Relaxed structures from a DFT study of gaseous SiOBr; name: bromooxosilicon

They can include metastable forms and fragments. An ion may have rearranged or come apart. Learned potentials proposed many of the starting structures.

The neutral form of SiOBr (1 Br, 1 O and 1 Si atoms, doublet), relaxed in ωB97X-D3(BJ):
3
pbc="F F F"
Si 0.075 0.523 0.299
O -1.351 0.246 0.741
Br 1.276 -0.769 -1.04

The cation of SiOBr (1 Br, 1 O and 1 Si atoms, charge +1, singlet), relaxed in ωB97X-D3(BJ):
3
pbc="F F F"
Si 0.122 0.134 0.069
O 1.057 1.159 0.604
Br -1.178 -1.293 -0.673

The anion of SiOBr (1 Br, 1 O and 1 Si atoms, charge -1, singlet), relaxed in ωB97X-D3(BJ):
3
pbc="F F F"
Si 0.184 0.72 0.384
O -1.258 0.352 0.768
Br 1.074 -1.072 -1.152
